Relaxed structures: P2/c ZnWO4(010) on Pm-3m Ca3SnO(100)

2 cells of ZnWO4(010) on 2 of Ca3SnO(100), with [100] along [001]; the film is strained by +3.2% and −2.1% in the plane and −0.3% along its normal. The learned potential PET-MAD placed the film on the substrate, for up to three pairs of terminations. DFT then relaxed up to 6 Å on each side of the interface, with the rest of the substrate held and the rest of the film rigid, and the same atoms of each slab alone.

The interface (30 Ca, 74 O, 10 Sn, 16 W and 16 Zn atoms), relaxed in r2SCAN+rVV10:
146
Lattice="0 4.8088 0 -9.6175 0 0 0 0 60.48" pbc="T T F"
O -2.347 2.407 6.793
Ca -0.239 2.405 6.843
Ca -2.869 4.805 6.808
Sn -0.009 0.001 8.921
Ca -6.953 2.404 9.025
Ca -2.686 2.403 9.079
Sn -4.825 0 9.256
Ca -7.229 0.001 11.445
O -7.233 2.403 11.433
Ca -0.005 2.406 11.358
Ca -2.39 0.001 11.484
O -2.388 2.403 11.51
Ca -4.811 2.406 11.573
Sn -4.809 0 13.87
Sn 0 0 13.87
Ca -7.213 2.404 13.87
Ca -2.404 2.404 13.87
Ca -7.213 0 16.275
Ca -2.404 0 16.275
O -7.213 2.404 16.275
Ca -4.809 2.404 16.275
O -2.404 2.404 16.275
Ca 0 2.404 16.275
Sn -4.809 0 18.679
Sn 0 0 18.679
Ca -7.213 2.404 18.679
Ca -2.404 2.404 18.679
Ca -7.213 0 21.083
Ca -2.404 0 21.083
O -7.213 2.404 21.083
Ca -4.809 2.404 21.083
O -2.404 2.404 21.083
Ca 0 2.404 21.083
Sn -4.809 0 23.488
Sn 0 0 23.488
Ca -7.213 2.404 23.488
Ca -2.404 2.404 23.488
Ca -9.615 2.404 25.8
O -7.208 2.402 25.871
O -2.41 2.401 25.906
Ca -7.181 4.807 25.894
Ca -2.428 4.805 25.909
Ca -4.811 2.395 26.008
Sn -0.003 0.005 28.059
Ca -7.468 2.414 28.327
Ca -2.164 2.406 28.328
Sn -4.813 4.764 28.347
Ca -7.658 0 30.635
Ca -5.013 2.289 30.561
O -7.233 2.443 30.729
O -5.707 0.64 32.083
O -9.112 3.813 32.233
O -1.122 1.227 32.376
O -4.116 3.293 32.418
Zn -7.637 2.445 32.637
Zn -2.58 2.292 33.132
W -0.272 0.075 33.44
W -5.002 4.54 33.448
O -8.329 1.068 33.849
O -3.553 0.836 33.932
O -6.569 3.583 33.885
O -1.689 3.747 33.973
O -5.893 0.87 35.001
O -8.954 3.763 35.049
O -1.154 1.015 35.13
O -4.094 3.584 35.142
W -7.425 4.714 35.561
W -2.628 4.698 35.637
Zn -5.052 2.259 36.342
Zn -0.189 2.345 36.343
O -8.141 1.161 36.623
O -6.691 3.493 36.641
O -3.383 1.12 36.692
O -1.854 3.493 36.704
O -5.745 1.127 38.031
O -0.936 1.127 38.031
O -9.104 3.498 38.033
O -4.295 3.498 38.033
Zn -7.428 2.308 38.388
Zn -2.619 2.308 38.388
W -5.023 4.716 39.129
W -0.214 4.716 39.129
O -8.309 0.942 39.601
O -3.501 0.942 39.601
O -6.545 3.681 39.596
O -1.736 3.681 39.596
O -5.904 0.94 40.777
O -1.095 0.94 40.777
O -8.949 3.68 40.78
O -4.141 3.68 40.78
W -7.427 4.714 41.249
W -2.618 4.714 41.249
Zn -5.022 2.308 41.989
Zn -0.213 2.308 41.989
O -8.149 1.126 42.346
O -3.34 1.126 42.346
O -6.697 3.497 42.343
O -1.888 3.497 42.343
O -5.745 1.127 43.7
O -0.936 1.127 43.7
O -9.104 3.498 43.703
O -4.295 3.498 43.703
Zn -7.428 2.308 44.057
Zn -2.619 2.308 44.057
W -5.023 4.716 44.798
W -0.214 4.716 44.798
O -8.309 0.942 45.271
O -3.501 0.942 45.271
O -6.545 3.681 45.265
O -1.736 3.681 45.265
O -5.904 0.94 46.447
O -1.095 0.94 46.447
O -8.949 3.68 46.449
O -4.141 3.68 46.449
W -7.427 4.714 46.918
W -2.618 4.714 46.918
Zn -5.022 2.308 47.658
Zn -0.213 2.308 47.658
O -8.149 1.126 48.016
O -3.34 1.126 48.016
O -6.697 3.497 48.012
O -1.888 3.497 48.012
O -5.755 1.137 49.361
O -0.947 1.137 49.361
O -9.089 3.487 49.362
O -4.281 3.487 49.362
Zn -7.425 2.309 49.745
Zn -2.617 2.309 49.745
W -5.019 4.716 50.433
W -0.21 4.716 50.433
O -8.326 0.938 50.932
O -3.517 0.938 50.932
O -6.524 3.687 50.929
O -1.715 3.687 50.929
O -5.94 0.953 52.096
O -1.132 0.953 52.096
O -8.908 3.668 52.096
O -4.099 3.668 52.096
W -7.423 4.713 52.644
W -2.614 4.713 52.644
Zn -5.021 2.311 53.101
Zn -0.212 2.311 53.101
O -8.309 1.062 53.669
O -3.5 1.062 53.669
O -6.538 3.557 53.669
O -1.729 3.557 53.669

The strained slab of P2/c ZnWO4(010) alone (64 O, 16 W and 16 Zn atoms), relaxed in r2SCAN+rVV10:
96
Lattice="0 4.8088 0 -9.6175 0 0 0 0 34.56" pbc="T T F"
O -5.89 1.051 6.625
O -1.081 1.051 6.625
O -8.949 3.549 6.626
O -4.14 3.549 6.626
Zn -7.418 2.3 7.195
Zn -2.61 2.3 7.195
W -5.015 4.704 7.66
W -0.207 4.705 7.66
O -8.337 0.942 8.203
O -3.528 0.942 8.203
O -6.503 3.659 8.203
O -1.694 3.659 8.203
O -5.913 0.926 9.365
O -1.104 0.926 9.365
O -8.927 3.678 9.365
O -4.119 3.678 9.365
W -7.42 4.706 9.861
W -2.611 4.706 9.861
Zn -5.016 2.302 10.559
Zn -0.207 2.302 10.559
O -8.158 1.122 10.937
O -3.35 1.123 10.937
O -6.681 3.482 10.936
O -1.873 3.482 10.936
O -5.739 1.117 12.288
O -0.93 1.117 12.288
O -9.098 3.488 12.291
O -4.289 3.488 12.291
Zn -7.422 2.298 12.645
Zn -2.613 2.298 12.645
W -5.017 4.706 13.386
W -0.208 4.706 13.386
O -8.304 0.932 13.859
O -3.495 0.932 13.859
O -6.54 3.671 13.853
O -1.731 3.671 13.853
O -5.898 0.93 15.034
O -1.089 0.93 15.034
O -8.944 3.67 15.037
O -4.135 3.67 15.037
W -7.421 4.704 15.506
W -2.613 4.704 15.506
Zn -5.016 2.298 16.246
Zn -0.207 2.298 16.246
O -8.143 1.116 16.604
O -3.335 1.116 16.604
O -6.691 3.487 16.601
O -1.882 3.487 16.601
O -5.739 1.117 17.958
O -0.93 1.117 17.958
O -9.098 3.488 17.961
O -4.289 3.488 17.961
Zn -7.422 2.298 18.315
Zn -2.613 2.298 18.315
W -5.017 4.706 19.056
W -0.208 4.706 19.056
O -8.304 0.932 19.528
O -3.495 0.932 19.528
O -6.54 3.671 19.523
O -1.731 3.671 19.523
O -5.898 0.93 20.704
O -1.089 0.93 20.704
O -8.944 3.67 20.707
O -4.135 3.67 20.707
W -7.421 4.704 21.176
W -2.613 4.704 21.176
Zn -5.016 2.298 21.916
Zn -0.207 2.298 21.916
O -8.143 1.116 22.273
O -3.335 1.116 22.273
O -6.691 3.487 22.27
O -1.882 3.487 22.27
O -5.75 1.127 23.618
O -0.941 1.127 23.618
O -9.084 3.477 23.62
O -4.275 3.477 23.62
Zn -7.42 2.299 24.002
Zn -2.611 2.299 24.002
W -5.013 4.706 24.691
W -0.204 4.706 24.691
O -8.321 0.928 25.189
O -3.512 0.928 25.189
O -6.518 3.677 25.186
O -1.709 3.677 25.186
O -5.935 0.943 26.353
O -1.126 0.943 26.353
O -8.902 3.658 26.354
O -4.093 3.658 26.354
W -7.418 4.703 26.901
W -2.609 4.703 26.901
Zn -5.015 2.301 27.358
Zn -0.206 2.301 27.358
O -8.303 1.052 27.927
O -3.494 1.052 27.927
O -6.532 3.547 27.927
O -1.723 3.547 27.927
